Relaxed structures from a DFT study of these cases:
- the etch step (*Si)GeI3 + I2(g) → *SiI + GeI4(g) (I2 breaking the last Ge-Si back bond) on Si(111), with one H on each top Si atom
- the etch step I2(g) → I (on its neighbour I) + I (on the site's own Ge), with the surface's Ge-I parted, which frees I2 (the first reaction of I2 near the Ge-Si back bond of (*Si)GeI3) on Si(111), with one H on each top Si atom

They can include metastable forms and reference structures, such as a clean host or a free molecule. Learned potentials proposed many of the starting structures, and made any amorphous part.

A slab (GeH17I3Si54), relaxed in r2SCAN+rVV10 with the first 27 atoms held:
75
Lattice="11.531 0 0 -5.7655 9.9861 0 0 0 30" pbc="T T F"
H 1.922 1.11 6
H 5.765 1.11 6
H 9.609 1.11 6
H 0 4.438 6
H 3.844 4.438 6
H 7.687 4.438 6
H -1.922 7.767 6
H 1.922 7.767 6
H 5.766 7.767 6
Si 1.922 1.11 7.496
Si 5.765 1.11 7.496
Si 9.609 1.11 7.496
Si 0 4.438 7.496
Si 3.844 4.438 7.496
Si 7.687 4.438 7.496
Si -1.922 7.767 7.496
Si 1.922 7.767 7.496
Si 5.766 7.767 7.496
Si 0 0 8.28
Si 3.844 0 8.28
Si 7.687 0 8.28
Si -1.922 3.329 8.28
Si 1.922 3.329 8.28
Si 5.766 3.329 8.28
Si -3.844 6.657 8.28
Si 0 6.657 8.28
Si 3.844 6.657 8.28
Si 3.844 0.011 10.622
Si 7.693 0.003 10.628
Si 11.525 0.003 10.628
Si 1.922 3.328 10.639
Si 5.766 3.328 10.639
Si 9.61 3.322 10.628
Si 0.01 6.652 10.622
Si 3.844 6.658 10.639
Si 7.678 6.652 10.622
Si 0.001 2.219 11.43
Si 3.844 2.227 11.443
Si 7.688 2.218 11.43
Si 1.93 5.543 11.442
Si 5.759 5.543 11.443
Si -1.921 5.55 11.375
Si -3.841 8.875 11.374
Si -0.002 8.875 11.374
Si 3.844 8.876 11.43
Si -1.921 5.559 13.703
Si -3.833 8.87 13.703
Si -0.01 8.871 13.703
Si 0 2.218 13.787
Si 3.845 2.201 13.816
Si 7.69 2.218 13.787
Si 1.907 5.557 13.815
Si 5.782 5.556 13.816
Si 3.844 8.877 13.787
Si 1.913 1.072 14.524
Si 5.778 1.072 14.524
Si 9.611 1.109 14.549
Si -0.036 4.447 14.524
Si 7.726 4.447 14.525
Si -1.921 7.767 14.488
Si 1.895 7.794 14.524
Si 5.793 7.793 14.524
Si 3.844 4.438 14.565
H 1.911 0.957 16.008
H 5.78 0.957 16.009
H 9.611 1.109 16.045
H -0.135 4.503 16.008
H 7.826 4.502 16.009
H -1.92 7.766 15.982
H 1.797 7.851 16.008
H 5.892 7.851 16.008
Ge 3.846 4.438 17.014
I 1.838 3.278 18.066
I 5.854 3.279 18.065
I 3.844 6.757 18.065

A slab (H17ISi54), relaxed in r2SCAN+rVV10 with the first 27 atoms held:
72
Lattice="11.531 0 0 -5.7655 9.9861 0 0 0 30" pbc="T T F"
H 1.922 1.11 6
H 5.766 1.11 6
H 9.609 1.11 6
H 0 4.438 6
H 3.844 4.438 6
H 7.687 4.438 6
H -1.922 7.767 6
H 1.922 7.767 6
H 5.766 7.767 6
Si 1.922 1.11 7.496
Si 5.766 1.11 7.496
Si 9.609 1.11 7.496
Si 0 4.438 7.496
Si 3.844 4.438 7.496
Si 7.687 4.438 7.496
Si -1.922 7.767 7.496
Si 1.922 7.767 7.496
Si 5.766 7.767 7.496
Si 0 0 8.28
Si 3.844 0 8.28
Si 7.687 0 8.28
Si -1.922 3.329 8.28
Si 1.922 3.329 8.28
Si 5.766 3.329 8.28
Si -3.844 6.658 8.28
Si 0 6.658 8.28
Si 3.844 6.658 8.28
Si 0 0 10.63
Si 7.688 0 10.63
Si -1.922 3.329 10.63
Si 1.921 3.328 10.629
Si 5.767 3.328 10.629
Si -3.841 6.659 10.628
Si -0.002 6.659 10.628
Si 3.844 6.659 10.629
Si -1.922 9.984 10.628
Si 0.001 2.219 11.42
Si 3.844 2.217 11.411
Si 7.688 2.219 11.42
Si -1.921 5.547 11.416
Si 1.921 5.549 11.411
Si 5.768 5.548 11.411
Si -3.843 8.877 11.416
Si 0.001 8.877 11.416
Si 3.844 8.877 11.42
Si 0.001 2.219 13.772
Si 3.845 2.204 13.765
Si 7.688 2.219 13.772
Si -1.921 5.548 13.767
Si 1.91 5.555 13.765
Si 5.779 5.554 13.765
Si -3.843 8.876 13.767
Si 0 8.876 13.767
Si 3.845 8.876 13.773
Si 1.92 1.107 14.538
Si 5.77 1.107 14.538
Si 9.611 1.109 14.535
Si -0.002 4.436 14.538
Si 3.845 4.438 14.475
Si 7.692 4.436 14.538
Si -1.921 7.766 14.53
Si 1.922 7.77 14.538
Si 5.767 7.77 14.538
H 1.924 1.099 16.032
H 5.766 1.098 16.033
H 9.611 1.11 16.03
H -0.007 4.444 16.032
H 7.697 4.444 16.032
H -1.92 7.766 16.025
H 1.913 7.77 16.032
H 5.777 7.769 16.032
I 3.846 4.438 16.96

A molecule (GeI4), relaxed in r2SCAN+rVV10:
5
GeI4
Ge -0.375 1.166 -0.976
I 1.821 2.126 -0.056
I -0.489 -1.312 0.452
I 1.048 -3.348 -0.602
I -2.005 1.368 1.182

A slab (GeH17I5Si54), relaxed in r2SCAN+rVV10 with the first 27 atoms held:
77
Lattice="11.531 0 0 -5.7655 9.9861 0 0 0 30" pbc="T T F"
H 1.922 1.11 6
H 5.765 1.11 6
H 9.609 1.11 6
H 0 4.438 6
H 3.844 4.438 6
H 7.687 4.438 6
H -1.922 7.767 6
H 1.922 7.767 6
H 5.766 7.767 6
Si 1.922 1.11 7.496
Si 5.765 1.11 7.496
Si 9.609 1.11 7.496
Si 0 4.438 7.496
Si 3.844 4.438 7.496
Si 7.687 4.438 7.496
Si -1.922 7.767 7.496
Si 1.922 7.767 7.496
Si 5.766 7.767 7.496
Si 0 0 8.28
Si 3.844 0 8.28
Si 7.687 0 8.28
Si -1.922 3.329 8.28
Si 1.922 3.329 8.28
Si 5.766 3.329 8.28
Si -3.844 6.657 8.28
Si 0 6.657 8.28
Si 3.844 6.657 8.28
Si 3.844 0.012 10.623
Si 7.694 0.003 10.628
Si 11.524 0.003 10.628
Si 1.923 3.328 10.64
Si 5.765 3.328 10.64
Si 9.609 3.32 10.625
Si 0.012 6.652 10.622
Si 3.844 6.658 10.64
Si 7.676 6.652 10.622
Si 0 2.22 11.428
Si 3.844 2.227 11.446
Si 7.688 2.219 11.429
Si -1.921 5.549 11.364
Si 1.931 5.543 11.445
Si 5.758 5.543 11.445
Si -3.841 8.875 11.375
Si -0.001 8.875 11.375
Si 3.844 8.876 11.434
Si -1.921 5.545 13.691
Si -3.843 8.877 13.706
Si 0 8.877 13.706
Si -0.001 2.219 13.783
Si 3.845 2.202 13.82
Si 7.691 2.218 13.784
Si 1.909 5.556 13.818
Si 5.779 5.555 13.818
Si 3.844 8.877 13.792
Si -1.921 7.761 14.44
Si 1.91 1.078 14.528
Si 5.781 1.078 14.529
Si -0.034 4.447 14.525
Si 7.724 4.446 14.525
Si 1.898 7.791 14.532
Si 5.792 7.79 14.532
Si 9.611 1.11 14.55
Si 3.844 4.436 14.574
H 1.892 0.965 16.01
H 5.798 0.965 16.011
H 9.611 1.114 16.046
H -0.144 4.506 16.008
H 7.835 4.506 16.008
H -1.922 7.699 15.951
H 1.794 7.852 16.016
H 5.896 7.851 16.016
Ge 3.845 4.427 17.019
I -1.917 8.963 18.025
I 1.837 3.26 18.053
I 5.855 3.262 18.053
I 3.845 6.745 18.068
I 3.854 0.103 20.474

A slab (GeH17I5Si54), relaxed in r2SCAN+rVV10 with the first 27 atoms held:
77
Lattice="11.531 0 0 -5.7655 9.9861 0 0 0 30" pbc="T T F"
H 1.922 1.11 6
H 5.765 1.11 6
H 9.609 1.11 6
H 0 4.438 6
H 3.844 4.438 6
H 7.687 4.438 6
H -1.922 7.767 6
H 1.922 7.767 6
H 5.766 7.767 6
Si 1.922 1.11 7.496
Si 5.765 1.11 7.496
Si 9.609 1.11 7.496
Si 0 4.438 7.496
Si 3.844 4.438 7.496
Si 7.687 4.438 7.496
Si -1.922 7.767 7.496
Si 1.922 7.767 7.496
Si 5.766 7.767 7.496
Si 0 0 8.28
Si 3.844 0 8.28
Si 7.687 0 8.28
Si -1.922 3.329 8.28
Si 1.922 3.329 8.28
Si 5.766 3.329 8.28
Si -3.844 6.657 8.28
Si 0 6.657 8.28
Si 3.844 6.657 8.28
Si 3.844 0.01 10.622
Si 7.693 0.002 10.628
Si 11.526 0.003 10.628
Si 1.922 3.328 10.639
Si 5.766 3.328 10.639
Si 9.61 3.322 10.628
Si 0.01 6.652 10.622
Si 3.844 6.657 10.639
Si 7.679 6.651 10.622
Si 0.001 2.218 11.431
Si 3.844 2.227 11.441
Si 7.689 2.218 11.429
Si -1.921 5.55 11.376
Si 1.93 5.543 11.441
Si 5.759 5.543 11.441
Si -3.84 8.874 11.375
Si -0.001 8.874 11.376
Si 3.845 8.876 11.431
Si -1.919 5.559 13.705
Si -3.832 8.869 13.703
Si -0.009 8.868 13.706
Si 0.001 2.218 13.787
Si 3.844 2.2 13.814
Si 7.691 2.216 13.785
Si 1.907 5.556 13.814
Si 5.783 5.556 13.813
Si 3.846 8.876 13.788
Si 1.914 1.071 14.525
Si 5.778 1.072 14.522
Si 9.612 1.108 14.55
Si -0.034 4.446 14.526
Si 7.726 4.445 14.521
Si -1.921 7.766 14.49
Si 1.898 7.792 14.526
Si 5.795 7.792 14.525
Si 3.846 4.437 14.56
H 1.913 0.956 16.009
H 5.78 0.962 16.007
H 9.61 1.109 16.045
H -0.13 4.501 16.011
H 7.822 4.499 16.006
H -1.922 7.766 15.984
H 1.802 7.848 16.011
H 5.894 7.849 16.009
Ge 3.825 4.449 17.008
I 5.867 3.271 18.049
I 1.847 3.269 18.067
I 3.858 6.751 18.069
I 4.914 3.802 21.246
I 4.133 4.231 23.802

A slab (GeH17I5Si54), relaxed in r2SCAN+rVV10 with the first 27 atoms held:
77
Lattice="11.531 0 0 -5.7655 9.9861 0 0 0 30" pbc="T T F"
H 1.922 1.11 6
H 5.765 1.11 6
H 9.609 1.11 6
H 0 4.438 6
H 3.844 4.438 6
H 7.687 4.438 6
H -1.922 7.767 6
H 1.922 7.767 6
H 5.766 7.767 6
Si 1.922 1.11 7.496
Si 5.765 1.11 7.496
Si 9.609 1.11 7.496
Si 0 4.438 7.496
Si 3.844 4.438 7.496
Si 7.687 4.438 7.496
Si -1.922 7.767 7.496
Si 1.922 7.767 7.496
Si 5.766 7.767 7.496
Si 0 0 8.28
Si 3.844 0 8.28
Si 7.687 0 8.28
Si -1.922 3.329 8.28
Si 1.922 3.329 8.28
Si 5.766 3.329 8.28
Si -3.844 6.657 8.28
Si 0 6.657 8.28
Si 3.844 6.657 8.28
Si 3.836 0.008 10.623
Si 7.691 0.003 10.623
Si 11.529 0 10.628
Si 1.921 3.331 10.638
Si 5.766 3.33 10.638
Si 9.607 3.325 10.624
Si 7.682 6.649 10.627
Si 0.013 6.654 10.624
Si 3.847 6.656 10.64
Si -0.003 2.22 11.416
Si 3.845 2.228 11.434
Si 7.687 2.216 11.423
Si -1.914 5.549 11.383
Si 1.934 5.544 11.448
Si -3.844 8.867 11.394
Si -0.005 8.881 11.372
Si 3.843 8.878 11.421
Si 5.76 5.542 11.452
Si -1.906 5.559 13.715
Si -3.84 8.857 13.731
Si -0.018 8.879 13.699
Si -0.004 2.22 13.765
Si 3.841 2.197 13.803
Si 7.689 2.216 13.776
Si 1.911 5.561 13.826
Si 5.788 5.556 13.832
Si 3.841 8.879 13.772
Si 1.903 1.076 14.497
Si 5.774 1.082 14.527
Si 9.612 1.109 14.539
Si -0.021 4.437 14.538
Si 7.739 4.439 14.515
Si -1.913 7.765 14.501
Si 1.89 7.808 14.511
Si 5.771 7.793 14.546
Si 3.849 4.427 14.564
H 1.879 0.997 15.977
H 5.77 0.996 16.017
H 9.617 1.11 16.034
H -0.088 4.461 16.028
H 7.86 4.464 15.995
H -1.871 7.759 15.991
H 1.783 7.894 15.991
H 5.808 7.854 16.034
Ge 3.851 4.408 17.028
I 2.047 2.972 18.146
I 5.997 3.477 18.116
I 3.515 6.681 18.091
I 7.618 6.614 18.42
I -3.358 9.276 18.469
